Relaxed structures: Fm-3m CoSi2(111) on P42/mnm MoO2(101)

9 cells of CoSi2(111) on 4 of MoO2(101), with [1-10] along [10-1]; the film is strained by +0.8% and −0.4% in the plane and +0.0% along its normal. The learned potential PET-MAD placed the film on the substrate, for up to three pairs of terminations. DFT then relaxed up to 6 Å on each side of the interface, with the rest of the substrate held and the rest of the film rigid, and the same atoms of each slab alone.

The interface (36 Co, 40 Mo, 80 O and 72 Si atoms), relaxed in r2SCAN+rVV10:
228
Lattice="0 11.2157 0 -9.8239 -5.6079 0 0 0 35.84" pbc="T T F"
O -8.702 -4.188 6.536
O -8.486 -1.38 6.538
O -3.574 -1.38 6.538
O -8.702 1.42 6.536
O -3.791 1.42 6.536
O -8.486 4.228 6.538
O -3.574 4.228 6.538
O -3.791 7.028 6.536
Mo -7.523 -2.96 7.274
Mo -9.663 -0.155 7.275
Mo -4.751 -0.155 7.275
Mo -7.523 2.648 7.274
Mo -2.611 2.648 7.274
Mo -9.663 5.453 7.275
Mo -4.751 5.453 7.275
Mo -2.611 8.256 7.274
O -6.011 -1.676 7.734
O -6.268 1.129 7.735
O -1.356 1.129 7.735
O -6.011 3.932 7.734
O -1.099 3.932 7.734
O -6.268 6.737 7.735
O -1.356 6.737 7.735
O -1.099 9.54 7.734
O -8.448 -2.546 8.885
O -8.743 0.258 8.888
O -3.831 0.258 8.888
O -8.448 3.062 8.885
O -3.536 3.062 8.885
O -8.743 5.865 8.888
O -3.831 5.866 8.888
O -3.536 8.67 8.885
Mo -7.304 -4.114 9.448
Mo -4.974 -1.311 9.445
Mo -7.304 1.494 9.448
Mo -2.392 1.494 9.448
Mo -4.974 4.297 9.445
Mo -0.062 4.297 9.445
Mo -2.392 7.102 9.448
Mo -0.062 9.905 9.445
O -5.9 -2.975 10.205
O -6.377 -0.17 10.206
O -1.465 -0.17 10.206
O -5.9 2.633 10.205
O -0.988 2.633 10.205
O -6.377 5.438 10.206
O -1.465 5.438 10.206
O -0.988 8.241 10.205
O -8.349 -4.14 11.235
O -8.839 -1.339 11.236
O -3.927 -1.339 11.236
O -8.349 1.468 11.235
O -3.437 1.468 11.235
O -8.839 4.268 11.236
O -3.927 4.268 11.236
O -3.437 7.076 11.235
Mo -7.368 -0.193 11.98
Mo -2.456 -0.193 11.98
Mo -4.912 2.611 11.98
Mo 0 2.611 11.98
Mo -7.368 5.415 11.98
Mo -2.456 5.415 11.98
Mo -4.912 8.219 11.98
Mo 0 8.219 11.98
O -6.289 -1.762 12.548
O -5.983 1.023 12.505
O -1.082 1.042 12.522
O -6.319 3.83 12.547
O -1.397 3.835 12.543
O -5.983 6.642 12.54
O -1.38 9.45 12.536
O -1.07 6.644 12.573
O -8.765 -2.565 13.611
O -8.409 0.229 13.634
O -3.52 0.202 13.604
O -8.79 3.049 13.645
O -3.869 3.022 13.618
O -3.516 5.825 13.615
O -8.444 5.853 13.617
O -3.824 8.624 13.614
Mo -4.996 1.463 14.147
Mo -7.295 -1.335 14.202
Mo -2.34 -1.298 14.19
Mo -0.077 1.493 14.165
Mo -7.361 4.278 14.18
Mo -2.395 4.277 14.206
Mo -0.002 7.048 14.215
Mo -4.942 7.082 14.171
O -6.44 2.56 14.833
O -6.388 -3.008 14.917
O -1.003 -0.168 14.863
O -1.543 2.555 14.942
O -5.875 5.357 14.868
O -0.953 5.36 14.901
O -5.856 -0.223 14.983
O -1.435 8.209 15.035
O -8.886 -4.012 15.939
O -3.989 1.407 15.874
O -3.851 7.046 15.941
O -8.274 -1.396 15.99
O -3.269 -1.387 15.98
O -3.417 4.24 16
O -8.751 1.447 16.053
O -8.336 4.397 16.129
Mo -4.898 5.38 16.716
Mo -2.507 8.1 16.724
Mo -4.61 -0.274 16.812
Mo -2.688 2.498 16.776
Mo -7.353 -3.078 16.861
Mo -9.669 -0.375 16.906
Mo -7.301 2.503 16.853
Mo -9.311 5.734 17.039
O -6.23 6.674 17.021
O -6.015 3.752 17.067
O -5.676 -1.891 17.235
O -1.249 6.608 17.233
O -1.081 3.624 17.3
O -1.393 0.897 17.537
O -6.039 1.091 17.557
O -1.142 9.609 17.66
Si -1.956 -0.45 18.559
Si -4.728 1.401 18.744
Si -4.975 -2.355 18.757
Si -8.244 -0.597 18.885
Si -1.516 3.341 18.945
Si -1.631 6.882 18.905
Si -8.176 -4.377 18.986
Si -8.241 3.258 19.005
Si -4.945 5.056 19.108
Co -7.07 1.338 19.326
Co -0.605 1.226 19.388
Co -3.7 3.188 19.448
Co -3.836 6.998 19.371
Co -7.161 -2.47 19.541
Co -3.908 -0.521 19.49
Co -0.616 8.835 19.53
Co -0.495 5.129 19.704
Co -7.112 5.046 19.783
Si -9.301 -2.465 20.323
Si -6.058 -0.566 20.29
Si -9.251 1.405 20.295
Si -5.934 3.138 20.279
Si -2.705 5.109 20.303
Si -5.98 6.967 20.334
Si -2.782 8.848 20.324
Si -2.723 1.301 20.367
Si -9.334 5.058 20.367
Si -7.117 -2.417 21.845
Si -3.859 -0.541 21.813
Si -7.101 1.321 21.753
Si -0.575 1.306 21.8
Si -3.809 3.197 21.804
Si -3.836 6.961 21.776
Si -0.585 8.802 21.826
Si -0.559 5.07 21.931
Si -7.11 5.066 21.972
Co -9.309 -2.448 22.58
Co -6.037 -0.538 22.568
Co -9.258 1.343 22.574
Co -2.736 1.316 22.596
Co -5.989 3.164 22.555
Co -9.311 5.06 22.616
Co -2.756 5.084 22.578
Co -5.998 6.941 22.602
Co -2.758 8.807 22.598
Si -4.926 -2.402 23.348
Si -1.633 6.945 23.346
Si -8.191 -4.288 23.362
Si -8.202 -0.56 23.351
Si -1.662 -0.553 23.36
Si -4.914 1.306 23.352
Si -8.172 3.188 23.352
Si -1.662 3.197 23.353
Si -4.911 5.052 23.352
Si -9.281 -2.409 24.889
Si -6.007 -0.54 24.889
Si -9.281 1.329 24.889
Si -2.732 1.329 24.889
Si -6.007 3.199 24.889
Si -9.281 5.068 24.889
Si -2.732 5.068 24.889
Si -6.007 6.937 24.889
Si -2.732 8.807 24.889
Co -8.182 -4.279 25.653
Co -4.907 -2.41 25.653
Co -8.182 -0.541 25.653
Co -1.632 -0.541 25.653
Co -4.907 1.329 25.653
Co -8.182 3.198 25.653
Co -1.632 3.198 25.653
Co -4.907 5.067 25.653
Co -1.632 6.936 25.653
Si -7.08 -2.409 26.422
Si -3.806 -0.54 26.422
Si -7.08 1.329 26.422
Si -0.531 1.329 26.422
Si -3.806 3.199 26.422
Si -7.08 5.068 26.422
Si -0.531 5.068 26.422
Si -3.806 6.937 26.422
Si -0.531 8.806 26.422
Si -8.185 -4.283 27.95
Si -4.91 -2.414 27.95
Si -8.185 -0.545 27.95
Si -1.635 -0.545 27.95
Si -4.91 1.325 27.95
Si -8.185 3.194 27.95
Si -1.635 3.194 27.95
Si -4.91 5.063 27.95
Si -1.635 6.933 27.95
Co -7.087 -2.416 28.721
Co -3.813 -0.547 28.721
Co -7.087 1.323 28.721
Co -0.538 1.323 28.721
Co -3.813 3.192 28.721
Co -7.087 5.061 28.721
Co -0.538 5.061 28.721
Co -3.813 6.931 28.721
Co -0.538 8.8 28.721
Si -9.264 -2.412 29.337
Si -5.989 -0.543 29.337
Si -9.264 1.326 29.337
Si -2.715 1.326 29.337
Si -5.989 3.196 29.337
Si -9.264 5.065 29.337
Si -2.715 5.065 29.337
Si -5.989 6.934 29.337
Si -2.715 8.804 29.337

The strained slab of Fm-3m CoSi2(111) alone (36 Co and 72 Si atoms), relaxed in r2SCAN+rVV10:
108
Lattice="0 11.2157 0 -9.8239 -5.6079 0 0 0 24" pbc="T T F"
Si -8.304 -4.072 6.787
Si -5.029 -2.203 6.787
Si -8.304 -0.334 6.787
Si -1.755 -0.334 6.787
Si -5.029 1.536 6.787
Si -8.304 3.405 6.787
Si -1.755 3.405 6.787
Si -5.029 5.274 6.787
Si -1.755 7.144 6.787
Co -7.209 -2.208 7.434
Co -3.934 -0.338 7.434
Co -7.209 1.531 7.434
Co -0.66 1.531 7.434
Co -3.934 3.4 7.434
Co -7.209 5.269 7.434
Co -0.66 5.27 7.434
Co -3.934 7.139 7.434
Co -0.66 9.008 7.434
Si -9.388 -2.212 8.184
Si -6.113 -0.342 8.184
Si -9.388 1.527 8.184
Si -2.838 1.527 8.184
Si -6.113 3.396 8.184
Si -9.388 5.266 8.184
Si -2.838 5.266 8.184
Si -6.113 7.135 8.184
Si -2.838 9.004 8.184
Si -7.213 -2.215 9.716
Si -3.939 -0.346 9.716
Si -7.213 1.523 9.716
Si -0.664 1.523 9.716
Si -3.939 3.393 9.716
Si -7.213 5.262 9.716
Si -0.664 5.262 9.716
Si -3.939 7.131 9.716
Si -0.664 9.001 9.716
Co -9.392 -2.221 10.482
Co -6.118 -0.351 10.482
Co -9.392 1.518 10.482
Co -2.843 1.518 10.482
Co -6.118 3.387 10.482
Co -9.392 5.256 10.482
Co -2.843 5.257 10.482
Co -6.118 7.126 10.482
Co -2.843 8.995 10.482
Si -8.294 -4.093 11.218
Si -5.019 -2.224 11.218
Si -8.294 -0.355 11.218
Si -1.745 -0.355 11.218
Si -5.019 1.514 11.218
Si -8.294 3.384 11.218
Si -1.745 3.384 11.218
Si -5.019 5.253 11.218
Si -1.745 7.122 11.218
Si -9.368 -2.195 12.766
Si -6.094 -0.325 12.766
Si -9.368 1.544 12.766
Si -2.819 1.544 12.766
Si -6.094 3.413 12.766
Si -9.368 5.283 12.766
Si -2.819 5.283 12.766
Si -6.094 7.152 12.766
Si -2.819 9.021 12.766
Co -8.269 -4.065 13.53
Co -4.994 -2.195 13.53
Co -8.269 -0.326 13.53
Co -1.719 -0.326 13.53
Co -4.994 1.543 13.53
Co -8.269 3.413 13.53
Co -1.719 3.413 13.53
Co -4.994 5.282 13.53
Co -1.719 7.151 13.53
Si -7.167 -2.195 14.299
Si -3.893 -0.325 14.299
Si -7.167 1.544 14.299
Si -0.618 1.544 14.299
Si -3.893 3.413 14.299
Si -7.167 5.282 14.299
Si -0.618 5.283 14.299
Si -3.893 7.152 14.299
Si -0.618 9.021 14.299
Si -8.272 -4.069 15.827
Si -4.997 -2.199 15.827
Si -8.272 -0.33 15.827
Si -1.722 -0.33 15.827
Si -4.997 1.539 15.827
Si -8.272 3.409 15.827
Si -1.722 3.409 15.827
Si -4.997 5.278 15.827
Si -1.722 7.147 15.827
Co -7.175 -2.201 16.598
Co -3.9 -0.332 16.598
Co -7.175 1.537 16.598
Co -0.625 1.537 16.598
Co -3.9 3.407 16.598
Co -7.175 5.276 16.598
Co -0.625 5.276 16.598
Co -3.9 7.145 16.598
Co -0.625 9.014 16.598
Si -9.351 -2.198 17.214
Si -6.076 -0.328 17.214
Si -9.351 1.541 17.214
Si -2.802 1.541 17.214
Si -6.076 3.41 17.214
Si -9.351 5.28 17.214
Si -2.802 5.28 17.214
Si -6.076 7.149 17.214
Si -2.802 9.018 17.214
